Relaxed crystal structures

Dy(IO3)3 (P21/c), relaxed in r2SCAN:
{"group": "P2_1/c", "cell": {"a": 8.718, "b": 6.03, "c": 16.512, "beta": 114.62}, "sites": [["Dy", "4e", 0.1471, 0.211, 0.1038], ["I", "4e", 0.0763, 0.1861, 0.3572], ["I", "4e", 0.3555, 0.6488, 0.521], ["I", "4e", 0.4185, 0.5988, 0.8012], ["O", "4e", 0.0567, 0.0573, 0.6863], ["O", "4e", 0.0914, 0.607, 0.6689], ["O", "4e", 0.1212, 0.1272, 0.472], ["O", "4e", 0.1272, 0.6253, 0.4884], ["O", "4e", 0.3442, 0.5868, 0.889], ["O", "4e", 0.3422, 0.1741, 0.2558], ["O", "4e", 0.3529, 0.0668, 0.9415], ["O", "4e", 0.3628, 0.0134, 0.6368], ["O", "4e", 0.3934, 0.0256, 0.1179]]}

Dy3O4I (P4/mmm), relaxed in r2SCAN:
{"group": "P4/mmm", "cell": {"a": 3.925, "c": 9.267}, "sites": [["Dy", "1a", 0, 0, 0], ["Dy", "2h", 0.5, 0.5, 0.2456], ["O", "4i", 0, 0.5, 0.1477], ["I", "1b", 0, 0, 0.5]]}

Dy4O5S (P-3m1), relaxed in r2SCAN:
{"group": "P-3m1", "cell": {"a": 3.724, "c": 12.347}, "sites": [["S", "1a", 0, 0, 0], ["Dy", "2d", "1/3", "2/3", 0.1524], ["Dy", "2d", "1/3", "2/3", 0.6146], ["O", "2d", "1/3", "2/3", 0.3383], ["O", "2d", "1/3", "2/3", 0.7995], ["O", "1b", 0, 0, 0.5]]}

Dy4O5Se (P-3m1), relaxed in r2SCAN:
{"group": "P-3m1", "cell": {"a": 3.745, "c": 12.532}, "sites": [["Se", "1a", 0, 0, 0], ["Dy", "2d", "1/3", "2/3", 0.1595], ["Dy", "2d", "1/3", "2/3", 0.6121], ["O", "2d", "1/3", "2/3", 0.3423], ["O", "2d", "1/3", "2/3", 0.7938], ["O", "1b", 0, 0, 0.5]]}

TlIO3 (R3m), relaxed in r2SCAN:
{"group": "R3m", "cell": {"a": 6.311, "c": 8.07}, "sites": [["Tl", "3a", 0, 0, 0.51], ["I", "3a", 0, 0, 0.0207], ["O", "9b", 0.1474, 0.8526, 0.9158]]}

Dy4O5S (P2/m), relaxed in r2SCAN:
{"group": "P2/m", "cell": {"a": 6.621, "b": 3.709, "c": 13.05, "beta": 101.3}, "sites": [["S", "1g", 0.5, 0, 0.5], ["S", "1f", 0, 0.5, 0.5], ["Dy", "2m", 0.6707, 0, 0.1269], ["Dy", "2n", 0.2123, 0.5, 0.1317], ["Dy", "2m", 0.1027, 0, 0.3488], ["Dy", "2n", 0.6149, 0.5, 0.3583], ["O", "2m", 0.3084, 0, 0.0418], ["O", "2m", 0.0195, 0, 0.169], ["O", "2n", 0.5512, 0.5, 0.1774], ["O", "2m", 0.76, 0, 0.3126], ["O", "2n", 0.2632, 0.5, 0.3051]]}

Dy4O5S (P-3m1), relaxed in r2SCAN:
{"group": "P-3m1", "cell": {"a": 3.724, "c": 24.699}, "sites": [["S", "2c", 0, 0, 0.1349], ["Dy", "2d", "1/3", "2/3", 0.9412], ["Dy", "2d", "1/3", "2/3", 0.2111], ["Dy", "2d", "1/3", "2/3", 0.6724], ["Dy", "2d", "1/3", "2/3", 0.4423], ["O", "2d", "1/3", "2/3", 0.0346], ["O", "2d", "1/3", "2/3", 0.7648], ["O", "2d", "1/3", "2/3", 0.3041], ["O", "2d", "1/3", "2/3", 0.5343], ["O", "2c", 0, 0, 0.3849]]}
